Relaxed structures from a DFT study of these cases:
- an O vacancy near the interface of amorphous Al2O3 on amorphous InGaZnO4
- an O vacancy with added S near the interface of amorphous Al2O3 on amorphous InGaZnO4

They can include metastable forms and reference structures, such as a clean host or a free molecule. Learned potentials proposed many of the starting structures, and made any amorphous part.

A periodic cell (Al52Ga20In20O157SZn20, charge +2), relaxed in HSE06:
270
Lattice="11 0 0 0 11 0 0 0 25.6374" pbc="T T T"
O 7.566 9.472 0.227
O 0.243 9.909 0.236
Ga 8.291 3.751 0.308
In 2.578 3.95 0.501
O 5.67 7.198 0.621
Zn 6.912 0.239 0.656
Zn 3.531 0.546 0.661
In 9.393 9.071 1.044
Ga 5.677 5.316 1.054
O 8.976 5.321 1.081
In 10.949 6.129 1.141
In 3.559 7.515 1.064
O 1.378 7.713 1.124
O 5.843 3.233 1.172
O 3.828 5.394 1.308
O 3.069 2.201 1.647
O 9.08 2.67 1.608
Zn 10.988 2.887 1.621
O 3.322 9.833 1.612
O 0.395 0.956 1.734
Zn 1.446 9.648 1.816
O 0.924 4.473 2.181
O 5.82 0.288 2.346
O 9.651 7.534 2.511
O 8.791 10.568 2.479
Ga 5.789 2.114 2.559
O 6.37 5.573 2.843
Zn 8.444 5.799 2.924
Ga 10.357 0.29 3.073
O 4.28 7.707 3.064
Ga 2.84 2.009 3.44
Zn 8.841 2.851 3.502
O 0.396 9.721 3.489
In 4.253 9.884 3.481
O 1.045 6.692 3.727
O 7.139 2.082 3.824
O 4.591 2.674 3.885
Zn 4.968 4.683 3.942
Ga 10.74 7.969 3.937
Ga 1.34 4.853 3.974
In 7.356 10.911 4.101
O 2.923 0.369 4.225
O 9.334 4.531 4.247
Zn 2.866 7.1 4.229
In 6.019 7.328 4.233
O 1.626 2.996 4.348
O 6.006 9.384 4.436
O 10.104 1.437 4.492
O 3.202 5.173 4.6
O 7.9 6.882 4.949
Zn 1.581 10.162 5.021
O 2.937 8.809 5.11
Ga 5.734 2.425 5.469
O 6.162 4.238 5.506
O 8.705 10.057 5.49
Zn 0.145 2.921 5.651
O 10.618 8.117 5.738
O 6.597 0.901 5.936
O 0.859 4.886 5.919
In 8.259 4.995 5.913
O 5.086 6.826 6.088
In 2.799 4.06 6.416
In 9.769 0.498 6.457
In 8.627 8.199 6.499
O 4.176 2.373 6.605
Zn 0.259 6.532 6.691
O 0.825 10.719 6.738
In 3.882 8.271 6.866
Zn 2.782 0.921 7.001
O 9.775 2.555 7.059
O 1.54 2.511 7.168
O 4.198 10.364 7.238
Zn 5.675 5.353 7.278
O 9.361 6.3 7.34
O 1.725 7.659 7.61
In 6.397 10.77 7.605
O 7.452 4.364 7.732
O 7.076 8.786 7.78
Ga 0.855 9.29 7.924
O 8.447 0.399 8.139
O 4.05 4.512 8.1
In 8.08 2.518 8.49
Ga 4.41 2.623 8.554
O 6.085 1.817 8.671
In 0.205 2.98 8.732
O 10.181 9.096 8.699
Zn 8.51 5.502 8.969
O 4.188 8.271 8.962
O 3.328 1.087 9.051
Ga 3.893 10.184 9.109
O 6.022 6.065 9.229
O 2.01 9.732 9.37
Zn 2.314 7.492 9.527
O 9.405 3.774 9.65
In 6.284 8.088 9.581
O 10.963 1.134 9.654
O 5.691 10.26 9.787
O 1.554 3.944 9.95
In 9.394 10.888 9.95
Zn 1.688 0.501 10.108
Ga 4.673 5.163 10.076
O 8.41 7.069 10.197
Ga 10.045 7.949 10.172
O 4.385 3.34 10.357
O 0.544 6.952 10.42
Zn 6.17 1.078 10.507
O 8.094 1.436 10.612
O 3.426 6.396 10.741
Ga 2.727 3.067 11.15
O 9.796 9.397 11.359
In 0.89 5.258 11.546
O 2.149 1.425 11.711
In 9.208 2.803 11.683
O 5.877 5.202 11.784
Zn 7.828 6.337 11.933
Ga 4.122 7.575 11.96
O 5.899 8.072 11.977
O 3.355 9.323 11.983
O 5.274 1.152 12.173
O 10.972 3.536 12.316
O 2.544 4.322 12.449
O 8.448 4.629 12.467
Zn 4.838 10.378 12.584
O 10.07 1.089 12.895
Ga 0.91 1.32 13.064
S 5.635 4.433 13.184
O 8.329 7.825 13.23
Ga 9.786 9.042 13.179
Ga 2.158 9.174 13.392
Ga 5.928 2.124 13.521
O 0.523 8.278 13.477
O 0.415 5.633 13.64
O 3.394 7.147 13.559
Zn 3.537 5.159 13.744
Ga 6.665 8.38 13.748
O 7.71 2.379 13.852
O 6.184 10.141 14.027
O 1.536 10.818 13.963
Al 0.13 3.97 14.091
Al 8.056 4.171 14.096
O 1.085 2.536 14.385
Al 0.562 6.965 14.702
O 9.516 9.976 14.712
In 9.304 1.119 14.868
O 9.558 3.728 14.923
O 7.571 5.609 15.057
O 3.091 9.204 15.052
O 5.294 1.545 15.211
O 5.76 7.598 15.231
Al 3.628 7.519 15.418
O 4.113 5.747 15.6
Al 6.14 10.984 15.601
O 1.949 6.753 15.715
O 10.201 7.268 15.741
Al 2.003 10.475 15.711
O 3.099 3.482 15.834
Al 5.877 5.758 15.795
Al 1.445 2.542 16.134
O 7.753 0.399 16.179
O 0.706 4.287 16.155
Al 8.628 6.55 16.196
Al 9.865 9.013 16.2
O 2.351 1.052 16.321
Al 2.423 5.083 16.258
Al 4.602 2.77 16.39
O 8.184 8.312 16.407
O 0.534 9.688 16.391
O 10.597 1.873 16.529
O 5.867 4.062 16.541
Al 9.885 3.576 16.745
O 5.51 9.795 16.744
Al 6.512 8.272 16.931
O 8.953 5.125 17.222
O 8.126 2.796 17.285
O 6.701 6.401 17.331
O 3.936 7.72 17.333
Al 7.306 4.303 17.59
O 2.763 10.187 17.663
Al 7.888 1.143 17.791
O 4.367 1.976 17.916
Al 4.231 9.355 17.891
O 2.519 5.255 17.985
O 1.585 2.608 18.087
Al 1.028 9.602 18.099
Al 2.679 1.091 18.167
Al 2.757 6.924 18.434
O 10.35 3.514 18.548
O 10.178 9.102 18.477
Al 10.904 1.78 18.641
O 1.38 7.973 18.602
O 6.487 0.513 18.654
O 9.336 0.784 18.725
Al 1.14 4.315 18.724
O 6.674 8.498 18.706
O 0.902 0.218 18.832
O 0.098 5.763 18.895
Al 7.18 6.786 19.149
Al 9.44 5.067 19.222
O 7.429 4.761 19.298
O 8.922 6.861 19.29
Al 10.689 7.447 19.274
Al 5.152 1.519 19.486
Al 9.479 10.285 19.639
O 4.544 9.367 19.663
Al 6.373 9.966 19.831
O 3.393 0.9 19.862
O 3.47 6.76 20.022
O 0.457 1.92 20.442
O 1.851 4.265 20.406
O 5.947 6.399 20.365
O 6.004 2.815 20.459
O 8.002 10.144 20.499
Al 0.958 0.207 20.728
Al 6.144 4.632 20.807
Al 4.852 7.773 20.801
O 2.064 9.789 20.846
O 5.592 0.368 20.896
O 9.744 4.742 20.943
O 0.098 7.494 20.997
Al 3.755 10.488 20.964
Al 2.941 5.485 21.118
O 10.443 10.356 21.066
Al 1.27 2.998 21.51
O 6.205 8.8 21.464
O 4.37 4.565 21.653
Al 6.609 1.68 21.832
Al 0.042 5.802 21.818
Al 1.654 8.197 21.784
O 3.602 8.3 22.025
Al 7.597 9.632 22.146
O 1.805 6.31 22.181
O 8.267 2.361 22.256
O 7.181 4.863 22.309
Al 8.874 4.219 22.409
O 0.975 0.488 22.53
O 2.667 2.465 22.522
O 0.387 3.981 22.642
O 3.859 10.968 22.756
Al 4.133 3.357 22.927
Al 10.593 10.249 22.872
O 7.001 0.12 23.011
O 9.059 9.085 22.991
O 5.599 2.388 23.133
O 9.768 5.951 23.087
Al 2.445 0.856 23.313
O 0.759 8.878 23.275
O 5.029 6.489 23.553
Al 4.138 7.95 23.646
Al 6.566 5.777 23.707
Al 5.349 10.868 23.728
Al 9.268 7.47 23.765
Al 8.694 1.733 23.873
O 9.983 0.535 24.179
O 9.301 3.552 24.218
O 7.57 7.179 24.189
O 5.358 9.161 24.243
Al 0.088 3.924 24.341
O 4.056 3.482 24.689
O 2.82 8.068 24.773
O 2.122 0.516 24.964
Al 5.71 2.656 25.026
Al 1.029 8.402 25.01
O 6.675 4.626 25.098
O 5.189 0.823 25.23
O 7.494 1.967 25.18
O 0.999 5.123 25.219
O 10.264 7.661 25.222
Al 6.543 8.236 25.185
O 0.569 2.561 25.337
Al 0.418 0.738 25.497

A periodic cell (Al52Ga20In20O157SZn20, charge +2), relaxed in HSE06:
270
Lattice="11 0 0 0 11 0 0 0 25.6374" pbc="T T T"
O 7.568 9.465 0.23
O 0.244 9.902 0.246
Ga 8.3 3.745 0.302
In 2.59 3.945 0.502
O 5.683 7.199 0.638
Zn 6.916 0.229 0.672
Zn 3.536 0.534 0.671
In 9.392 9.065 1.047
Ga 5.688 5.316 1.053
O 8.992 5.313 1.076
In 10.956 6.127 1.139
In 3.574 7.517 1.075
O 1.386 7.706 1.131
O 5.841 3.231 1.172
O 3.838 5.39 1.321
O 9.077 2.667 1.614
Zn 10.984 2.884 1.612
O 0.394 0.954 1.738
O 3.066 2.192 1.658
O 3.309 9.844 1.653
Zn 1.434 9.634 1.829
O 0.917 4.467 2.182
O 5.811 0.288 2.359
O 9.621 7.534 2.527
O 8.773 10.574 2.479
Ga 5.776 2.114 2.555
O 6.383 5.586 2.848
Zn 8.439 5.796 2.906
Ga 10.339 0.3 3.066
O 4.29 7.713 3.076
Ga 2.833 2.012 3.449
Zn 8.827 2.867 3.502
O 0.363 9.72 3.489
In 4.236 9.891 3.521
O 1.02 6.707 3.71
O 7.126 2.095 3.823
O 4.583 2.691 3.88
Zn 4.962 4.703 3.924
Ga 1.312 4.872 3.963
Ga 10.705 7.969 3.958
In 7.35 10.916 4.106
O 9.327 4.547 4.247
Zn 2.847 7.111 4.201
O 2.91 0.393 4.291
In 6.026 7.343 4.258
O 1.635 3.015 4.369
O 10.089 1.448 4.486
O 5.997 9.399 4.457
O 3.188 5.19 4.57
O 7.892 6.91 5.018
Zn 1.539 10.152 5.016
O 2.903 8.809 5.104
Ga 5.746 2.446 5.448
O 6.167 4.258 5.496
O 8.687 10.063 5.517
Zn 0.109 2.94 5.638
O 10.619 8.125 5.761
O 6.598 0.923 5.933
O 0.828 4.907 5.899
In 8.29 5.019 5.936
O 5.061 6.843 6.092
In 2.76 4.038 6.337
In 9.75 0.522 6.462
O 4.168 2.387 6.576
In 8.637 8.222 6.566
Zn 0.274 6.544 6.738
O 0.792 10.725 6.728
Zn 2.76 0.926 6.908
In 3.796 8.232 6.881
O 9.748 2.584 7.045
O 1.513 2.521 7.149
Zn 5.696 5.367 7.228
O 4.199 10.36 7.184
O 9.373 6.313 7.384
In 6.381 10.787 7.591
O 7.444 4.397 7.744
O 1.714 7.669 7.655
O 7.073 8.825 7.851
Ga 0.802 9.277 7.898
O 4.003 4.536 8.012
O 8.424 0.418 8.141
In 8.074 2.537 8.488
Ga 4.375 2.61 8.51
O 6.062 1.829 8.647
In 0.212 3.019 8.736
O 10.132 9.081 8.687
O 3.283 1.106 8.982
Zn 8.508 5.508 9.014
O 4.164 8.298 8.953
Ga 3.839 10.214 9.025
O 5.94 6.054 9.239
O 1.965 9.778 9.325
O 10.918 1.162 9.629
O 9.408 3.784 9.637
In 6.237 8.07 9.593
Ga 4.415 5.202 9.782
Zn 2.294 7.712 9.752
O 5.564 10.314 9.857
O 1.58 3.97 9.955
In 9.364 10.899 9.959
Zn 1.651 0.55 10.066
O 8.358 7.061 10.249
Ga 9.996 7.947 10.189
O 4.378 3.393 10.295
Zn 6.122 1.242 10.52
O 0.512 6.98 10.459
O 8.061 1.462 10.601
O 3.387 6.368 10.737
Ga 2.747 3.09 11.176
O 9.782 9.413 11.354
In 0.912 5.285 11.587
O 2.161 1.429 11.674
In 9.227 2.789 11.673
O 3.21 9.025 11.817
Zn 4.77 10.158 11.839
O 5.806 8.431 12.033
Zn 7.862 6.347 12.078
Ga 4.287 7.28 12.094
O 5.217 0.973 12.165
O 10.988 3.526 12.297
O 5.846 5.865 12.28
O 2.537 4.31 12.492
O 8.422 4.566 12.462
O 10.08 1.059 12.863
Ga 0.927 1.275 13.037
S 5.679 4.434 13.14
O 8.3 7.91 13.245
Ga 9.809 9.062 13.188
Ga 2.198 9.088 13.336
O 0.516 8.252 13.473
O 3.362 7.024 13.61
Ga 6.138 1.242 13.666
O 0.333 5.608 13.656
O 7.654 2.23 13.836
Ga 6.664 8.553 13.787
Zn 3.598 4.946 13.864
O 1.572 10.762 13.894
Al 0.081 3.931 14.09
Al 7.933 4.057 14.068
O 6.439 10.363 14.214
O 1.027 2.475 14.383
Al 0.555 6.947 14.701
O 9.543 9.989 14.724
In 9.353 1.119 14.885
O 9.488 3.609 14.903
O 7.603 5.569 15.028
O 3.083 9.148 15.03
O 5.771 7.609 15.198
O 5.357 1.427 15.377
Al 3.604 7.467 15.421
Al 2.007 10.445 15.649
O 4.115 5.728 15.67
Al 5.887 5.692 15.695
O 1.921 6.714 15.74
O 10.202 7.278 15.74
O 3.104 3.456 15.787
Al 6.255 10.963 15.912
Al 1.429 2.505 16.125
O 0.684 4.248 16.115
Al 8.639 6.535 16.155
Al 9.854 9.016 16.217
O 7.905 0.37 16.33
O 2.339 1.016 16.304
Al 2.407 5.053 16.263
Al 4.624 2.749 16.379
O 8.171 8.289 16.407
O 0.545 9.68 16.378
O 5.887 4.027 16.521
O 10.604 1.855 16.575
Al 9.873 3.558 16.748
O 5.516 9.702 16.825
Al 6.501 8.177 16.945
O 8.981 5.132 17.213
O 8.139 2.827 17.334
O 6.699 6.339 17.308
O 3.909 7.681 17.346
Al 7.302 4.348 17.573
O 2.777 10.178 17.678
Al 7.947 1.193 17.885
O 4.351 1.989 17.925
Al 4.205 9.296 17.923
O 2.505 5.214 17.988
O 1.6 2.591 18.08
Al 1.04 9.599 18.078
Al 2.69 1.069 18.153
Al 2.731 6.887 18.434
O 10.174 9.106 18.465
O 6.486 0.513 18.625
O 10.375 3.515 18.556
O 1.377 7.972 18.608
Al 10.932 1.776 18.651
Al 1.145 4.289 18.75
O 6.679 8.437 18.727
O 0.909 0.2 18.841
O 9.363 0.825 18.833
O 0.124 5.756 18.93
Al 9.459 5.059 19.22
Al 7.194 6.746 19.169
O 7.438 4.766 19.3
O 8.938 6.848 19.302
Al 10.694 7.445 19.279
Al 5.15 1.514 19.479
O 4.552 9.341 19.682
Al 9.499 10.277 19.651
Al 6.381 9.929 19.823
O 3.404 0.885 19.863
O 3.466 6.74 20.019
O 1.871 4.241 20.421
O 5.949 6.377 20.385
O 0.489 1.907 20.45
O 6.013 2.802 20.463
O 8.009 10.119 20.49
Al 0.973 0.191 20.733
Al 6.151 4.616 20.815
Al 4.855 7.753 20.802
O 5.61 0.353 20.883
O 9.747 4.731 20.947
O 2.085 9.778 20.869
O 0.102 7.495 21.007
Al 3.771 10.484 20.964
Al 2.949 5.471 21.126
O 10.46 10.334 21.078
Al 1.287 2.98 21.526
O 6.21 8.783 21.476
O 4.378 4.554 21.669
Al 6.616 1.664 21.831
Al 0.043 5.794 21.812
Al 1.663 8.182 21.79
O 3.607 8.258 22.037
Al 7.606 9.617 22.143
O 1.803 6.292 22.184
O 8.274 2.345 22.261
O 7.191 4.846 22.317
Al 8.885 4.2 22.409
O 0.983 0.475 22.541
O 2.679 2.448 22.541
O 0.388 3.961 22.645
O 3.875 10.953 22.759
Al 4.144 3.343 22.936
Al 10.604 10.235 22.879
O 7.011 0.106 23.012
O 9.066 9.075 22.997
O 5.607 2.37 23.139
O 9.781 5.939 23.095
Al 2.457 0.834 23.319
O 0.769 8.864 23.287
O 5.04 6.471 23.595
Al 6.581 5.765 23.712
Al 4.147 7.933 23.657
Al 5.362 10.855 23.734
Al 9.28 7.46 23.767
Al 8.697 1.716 23.877
O 9.989 0.523 24.188
O 9.308 3.537 24.224
O 7.583 7.169 24.195
O 5.364 9.15 24.25
Al 0.096 3.916 24.343
O 4.069 3.472 24.699
O 2.834 8.069 24.791
O 2.13 0.499 24.972
Al 5.717 2.639 25.031
Al 1.039 8.397 25.018
O 6.692 4.622 25.108
O 5.194 0.808 25.239
O 7.498 1.954 25.186
O 1.011 5.113 25.224
O 10.271 7.654 25.231
Al 6.551 8.224 25.186
O 0.579 2.553 25.34
Al 0.424 0.729 25.498

A periodic cell (Al52Ga20In20O157SZn20, charge +1, net moment 1 μB), relaxed in HSE06:
270
Lattice="11 0 0 0 11 0 0 0 25.6374" pbc="T T T"
O 7.564 9.457 0.232
O 0.249 9.899 0.231
Ga 8.29 3.741 0.302
In 2.573 3.943 0.488
O 5.672 7.184 0.623
Zn 6.916 0.227 0.661
Zn 3.536 0.541 0.671
In 9.396 9.066 1.042
Ga 5.675 5.303 1.053
O 8.967 5.313 1.077
In 10.941 6.123 1.149
In 3.559 7.506 1.069
O 1.377 7.703 1.127
O 5.834 3.226 1.168
O 3.824 5.384 1.299
O 3.061 2.203 1.641
O 9.077 2.666 1.607
Zn 10.985 2.88 1.618
O 3.323 9.821 1.605
O 0.39 0.949 1.727
Zn 1.447 9.643 1.817
O 0.909 4.47 2.182
O 5.814 0.284 2.341
O 9.644 7.528 2.514
O 8.784 10.569 2.465
Ga 5.787 2.108 2.556
O 6.367 5.569 2.84
Zn 8.432 5.797 2.92
Ga 10.35 0.286 3.067
O 4.277 7.701 3.064
Ga 2.835 2.013 3.434
Zn 8.838 2.854 3.502
O 0.389 9.719 3.483
In 4.246 9.878 3.48
O 1.048 6.699 3.719
O 7.138 2.076 3.815
O 4.588 2.67 3.875
Zn 4.967 4.681 3.941
Ga 10.738 7.967 3.939
Ga 1.334 4.859 3.968
In 7.354 10.91 4.099
O 2.905 0.362 4.187
O 9.318 4.538 4.245
Zn 2.871 7.099 4.247
In 6.01 7.329 4.24
O 1.622 2.998 4.343
O 6.003 9.387 4.426
O 10.098 1.442 4.475
O 3.194 5.168 4.573
O 7.889 6.891 4.957
Zn 1.577 10.17 5.023
O 2.935 8.818 5.106
Ga 5.725 2.422 5.47
O 6.158 4.236 5.497
O 8.719 10.056 5.465
Zn 0.134 2.927 5.644
O 10.616 8.113 5.736
O 6.599 0.9 5.931
O 0.851 4.894 5.906
In 8.247 5.004 5.917
O 5.046 6.839 6.071
In 9.761 0.506 6.446
In 2.787 4.044 6.389
In 8.63 8.211 6.506
O 4.171 2.349 6.582
Zn 0.27 6.54 6.705
O 0.801 10.721 6.726
In 3.86 8.286 6.883
Zn 2.782 0.937 7.03
O 9.766 2.563 7.039
O 1.52 2.497 7.146
O 4.163 10.392 7.238
Zn 5.633 5.369 7.28
O 9.367 6.309 7.34
O 1.726 7.689 7.616
In 6.383 10.796 7.617
O 7.44 4.383 7.731
O 7.069 8.805 7.767
Ga 0.837 9.307 7.925
O 4.011 4.501 8.025
O 8.445 0.406 8.123
In 8.083 2.529 8.469
Ga 4.423 2.693 8.543
O 6.087 1.856 8.66
In 0.222 2.983 8.737
O 10.156 9.093 8.683
Zn 8.511 5.508 8.962
O 4.193 8.321 8.969
O 3.341 1.148 9.086
Ga 3.892 10.227 9.117
O 5.969 6.106 9.161
O 1.999 9.775 9.358
O 10.96 1.13 9.643
O 9.413 3.777 9.61
Zn 2.32 7.593 9.572
In 6.284 8.119 9.581
O 5.704 10.319 9.743
O 1.628 3.915 9.913
In 9.387 10.886 9.937
Zn 1.686 0.524 10.14
Ga 4.739 5.261 10.231
O 8.363 7.059 10.197
Ga 10.001 7.929 10.154
O 4.477 3.418 10.358
O 0.519 6.966 10.38
Zn 6.153 1.149 10.518
O 8.098 1.437 10.593
O 3.335 6.422 10.743
Ga 2.805 3.057 11.126
O 9.774 9.382 11.338
In 1.045 5.312 11.489
In 9.219 2.804 11.643
O 2.181 1.441 11.73
O 5.682 5.844 11.842
Zn 7.691 6.273 11.937
Ga 4.241 7.447 12.029
O 5.872 8.413 11.997
O 3.349 9.235 11.968
O 5.315 1.071 12.207
O 10.982 3.612 12.173
O 2.61 4.301 12.425
O 8.378 4.563 12.444
Zn 4.981 10.23 12.447
O 10.125 1.165 12.901
Ga 0.967 1.333 13.108
Ga 9.785 8.957 13.139
O 8.316 7.759 13.213
S 5.616 4.207 13.4
Ga 2.191 9.168 13.373
O 0.54 8.261 13.469
Ga 5.937 1.986 13.624
O 0.52 5.611 13.629
O 3.415 7.094 13.601
Zn 3.571 5.097 13.781
Ga 6.702 8.402 13.794
O 7.74 2.297 13.928
Al 0.063 3.967 13.909
O 1.528 10.805 13.976
Al 8.007 4.119 14.095
O 6.256 10.152 14.101
O 1.082 2.633 14.38
O 9.497 9.938 14.639
Al 0.596 6.944 14.692
In 9.303 1.076 14.862
O 9.588 3.823 14.895
O 7.555 5.565 15.075
O 3.051 9.165 15.075
O 5.764 7.567 15.241
O 5.308 1.466 15.325
Al 3.622 7.488 15.433
O 4.102 5.726 15.653
O 10.189 7.239 15.678
Al 1.973 10.443 15.725
Al 6.18 10.935 15.681
Al 5.865 5.692 15.802
O 1.937 6.725 15.76
O 3.08 3.452 15.879
Al 9.835 8.982 16.115
O 7.811 0.317 16.241
Al 1.412 2.538 16.154
Al 8.633 6.505 16.174
O 2.294 1.028 16.328
Al 2.44 5.065 16.308
Al 4.595 2.742 16.423
O 0.722 4.267 16.437
O 8.182 8.27 16.402
O 0.477 9.673 16.405
O 10.573 1.869 16.47
O 5.837 4.036 16.637
Al 9.898 3.574 16.74
O 5.511 9.749 16.79
Al 6.503 8.218 16.949
O 8.949 5.111 17.241
O 8.124 2.776 17.265
O 6.69 6.37 17.352
O 3.932 7.705 17.351
Al 7.308 4.278 17.61
O 2.729 10.162 17.669
Al 7.907 1.132 17.811
O 4.327 1.934 17.943
Al 4.205 9.338 17.901
O 2.571 5.241 18.033
O 1.557 2.542 18.142
Al 0.98 9.573 18.117
Al 2.651 1.054 18.182
Al 2.757 6.914 18.448
O 10.309 3.473 18.579
Al 1.111 4.306 18.62
O 1.372 7.95 18.614
O 10.177 9.074 18.558
O 6.488 0.507 18.665
Al 10.902 1.77 18.723
O 6.697 8.472 18.725
O 9.34 0.781 18.768
O 0.879 0.181 18.874
O 0.081 5.746 18.892
Al 9.439 5.035 19.241
Al 7.182 6.759 19.16
O 7.432 4.724 19.322
O 8.916 6.825 19.339
Al 10.677 7.422 19.299
Al 5.131 1.486 19.497
O 4.547 9.344 19.669
Al 9.482 10.274 19.672
Al 6.377 9.945 19.828
O 3.375 0.852 19.889
O 3.465 6.766 20.043
O 1.819 4.26 20.375
O 5.942 6.373 20.371
O 0.441 1.882 20.503
O 5.987 2.787 20.467
O 7.995 10.142 20.518
Al 0.957 0.17 20.762
Al 6.139 4.606 20.801
Al 4.857 7.752 20.808
O 5.589 0.339 20.908
O 2.054 9.747 20.866
O 9.748 4.709 20.964
O 0.1 7.455 21.02
Al 3.748 10.44 20.984
Al 2.929 5.457 21.089
O 10.431 10.34 21.108
Al 1.28 3.002 21.494
O 6.211 8.772 21.478
O 4.359 4.543 21.641
Al 6.601 1.655 21.829
Al 0.054 5.764 21.83
Al 1.655 8.16 21.793
O 3.615 8.305 22.035
O 1.824 6.285 22.189
Al 7.596 9.614 22.156
O 8.257 2.339 22.258
O 7.172 4.842 22.311
Al 8.859 4.194 22.41
O 2.667 2.443 22.512
O 0.985 0.432 22.568
O 0.421 3.977 22.651
O 3.861 10.95 22.772
Al 4.13 3.339 22.917
Al 10.593 10.218 22.898
O 7.005 0.104 23.027
O 9.052 9.064 23.012
O 5.596 2.37 23.134
O 9.778 5.923 23.107
Al 2.451 0.845 23.323
O 0.75 8.834 23.288
O 5.027 6.472 23.559
Al 6.563 5.761 23.705
Al 4.142 7.936 23.651
Al 5.351 10.852 23.737
Al 9.273 7.445 23.771
Al 8.684 1.708 23.872
O 9.975 0.519 24.193
O 9.299 3.531 24.211
O 7.572 7.157 24.193
Al 0.082 3.923 24.339
O 5.361 9.146 24.253
O 4.051 3.47 24.681
O 2.824 8.053 24.779
O 2.129 0.522 24.978
Al 5.705 2.645 25.023
Al 1.032 8.381 25.018
O 6.673 4.611 25.094
O 5.19 0.812 25.235
O 7.49 1.956 25.183
O 0.992 5.12 25.225
O 10.258 7.647 25.235
Al 6.548 8.218 25.187
O 0.565 2.559 25.335
Al 0.419 0.733 25.494
